Relaxed surfaces of La4Bi2Te (I4/mmm)

Miller indices refer to the conventional cell with roughly a = 4.7 Å, c = 44.6 Å. A slab's termination, or an adsorbate's site, needn't be the most stable one. Unless it was free, the lattice is the bulk crystal's, which may come from another functional.

A (001) slab (4 Bi, 8 La and 2 Te atoms), relaxed in RPBE with the first 8 atoms held:
14
Lattice="4.7208 0 0 0 4.7208 0 0 0 35.232" pbc="T T F"
Te 0 0 6.405
La 2.36 2.36 7.021
La 0 0 9.681
Bi 2.36 2.36 10.407
La 2.36 0 13.06
La 0 2.36 13.06
Bi 2.36 2.36 15.712
La 0 0 16.365
La 2.36 2.36 19.345
Te 0 0 19.55
Bi 2.36 2.36 22.683
La 0 0 22.82
La 2.36 2.36 25.957
Bi 0 0 26.217

A (001) slab with O added as an adsorbate (8 Bi, 16 La, 1 O and 4 Te atoms), relaxed in RPBE with the first 14 atoms held:
29
Lattice="4.7208 4.7208 0 -4.7208 4.7208 0 0 0 35.232" pbc="T T F"
Bi 0 0 6.515
Bi 0 4.721 6.515
La -2.36 2.36 6.775
La 2.36 2.36 6.775
La 0 0 9.912
La 0 4.721 9.912
Bi -2.36 2.36 10.049
Bi 2.36 2.36 10.049
Te 0 0 13.182
Te 0 4.721 13.182
La -2.36 2.36 13.387
La 2.36 2.36 13.387
La 0 0 16.367
La 0 4.721 16.367
Bi -2.357 7.08 17.025
Bi 2.357 7.08 17.025
La 0 2.37 19.685
La -2.369 4.718 19.651
La 2.369 4.718 19.651
La 0 7.071 19.706
Bi -2.35 2.358 22.319
Bi 2.35 2.358 22.319
La 0 0.037 23.012
La 0 4.683 23.019
Te 0 5.205 26.112
Te 0 8.946 26.103
La -1.797 2.355 26.376
La 1.797 2.355 26.376
O 0 2.352 27.544

A (001) slab with O added as an adsorbate (8 Bi, 16 La, 1 O and 4 Te atoms), relaxed in RPBE with the first 16 atoms held:
29
Lattice="4.7208 4.7208 0 -4.7208 4.7208 0 0 0 35.232" pbc="T T F"
Te 0 0 6.405
Te 0 4.721 6.405
La -2.36 2.36 7.021
La 2.36 2.36 7.021
La 0 0 9.681
La 0 4.721 9.681
Bi -2.36 2.36 10.407
Bi 2.36 2.36 10.407
La 0 2.36 13.06
La -2.36 4.721 13.06
La 2.36 4.721 13.06
La 0 7.081 13.06
Bi -2.36 2.36 15.712
Bi 2.36 2.36 15.712
La 0 0 16.365
La 0 4.721 16.365
La 2.362 2.392 19.367
La 2.362 7.05 19.367
Te -4.699 4.721 19.545
Te -0.021 4.721 19.555
Bi 2.351 2.444 22.713
Bi 2.351 6.998 22.713
La -4.653 4.721 22.782
La -0.096 4.721 22.824
La 2.404 2.807 26.071
La 2.404 6.635 26.071
Bi -0.495 4.721 26.196
Bi -4.043 4.721 26.323
O 2.99 4.721 26.968

A (001) slab with O2H added as an adsorbate (8 Bi, 1 H, 16 La, 2 O and 4 Te atoms), relaxed in RPBE with the first 14 atoms held:
31
Lattice="4.7208 4.7208 0 -4.7208 4.7208 0 0 0 35.232" pbc="T T F"
Bi 0 0 6.515
Bi 0 4.721 6.515
La -2.36 2.36 6.775
La 2.36 2.36 6.775
La 0 0 9.912
La 0 4.721 9.912
Bi -2.36 2.36 10.049
Bi 2.36 2.36 10.049
Te 0 0 13.182
Te 0 4.721 13.182
La -2.36 2.36 13.387
La 2.36 2.36 13.387
La 0 0 16.367
La 0 4.721 16.367
Bi -2.361 2.36 17.019
Bi 2.36 2.36 17.025
La -0.004 2.357 19.673
La -2.354 4.72 19.676
La 2.355 4.723 19.673
La 0.001 7.08 19.675
Bi -2.363 2.362 22.327
Bi -2.359 7.075 22.333
La 0.009 4.715 22.996
La 4.707 4.729 22.974
La 2.338 2.373 25.721
Te -4.692 4.693 26.186
Te -0.039 4.742 26.249
La 2.385 7.04 26.356
O 2.896 6.386 28.416
O 1.829 7.373 28.776
H 1.127 6.784 29.119

A (001) slab with O2H added as an adsorbate (8 Bi, 1 H, 16 La, 2 O and 4 Te atoms), relaxed in RPBE with the first 14 atoms held:
31
Lattice="4.7208 4.7208 0 -4.7208 4.7208 0 0 0 35.232" pbc="T T F"
Bi 0 0 6.515
Bi 0 4.721 6.515
La -2.36 2.36 6.775
La 2.36 2.36 6.775
La 0 0 9.912
La 0 4.721 9.912
Bi -2.36 2.36 10.049
Bi 2.36 2.36 10.049
Te 0 0 13.182
Te 0 4.721 13.182
La -2.36 2.36 13.387
La 2.36 2.36 13.387
La 0 0 16.367
La 0 4.721 16.367
Bi -2.36 2.361 17.025
Bi 2.36 2.361 17.019
La 0.001 2.362 19.675
La -2.36 4.723 19.674
La 2.361 4.72 19.674
La -0.002 7.082 19.674
Bi -2.36 2.362 22.335
Bi 2.359 2.361 22.325
La 0 4.725 22.987
La 4.719 4.719 22.987
La 2.353 7.083 25.73
Te 0 0.011 26.222
Te -0.004 4.716 26.222
La 2.366 2.365 26.257
O -2.309 7.098 28.343
O -2.051 7.147 29.765
H 1.766 2.298 30.114

A (001) slab (8 Bi, 16 La and 4 Te atoms), relaxed in RPBE with the first 14 atoms held:
28
Lattice="4.7208 4.7208 0 -4.7208 4.7208 0 0 0 35.232" pbc="T T F"
Bi 0 0 6.515
Bi 0 4.721 6.515
La -2.36 2.36 6.775
La 2.36 2.36 6.775
La 0 0 9.912
La 0 4.721 9.912
Bi -2.36 2.36 10.049
Bi 2.36 2.36 10.049
Te 0 0 13.182
Te 0 4.721 13.182
La -2.36 2.36 13.387
La 2.36 2.36 13.387
La 0 0 16.367
La 0 4.721 16.367
Bi -2.36 2.361 17.025
Bi 2.361 2.36 17.026
La -0.001 2.359 19.674
La -2.364 4.715 19.674
La 2.368 4.721 19.674
La 0.004 7.076 19.674
Bi -2.358 7.076 22.296
Bi 2.361 7.08 22.299
La 0.004 4.717 23.046
La 4.72 4.719 23.046
La -2.36 2.359 25.695
La -2.359 7.078 25.695
Te 0.002 4.718 26.32
Te 0 9.44 26.319
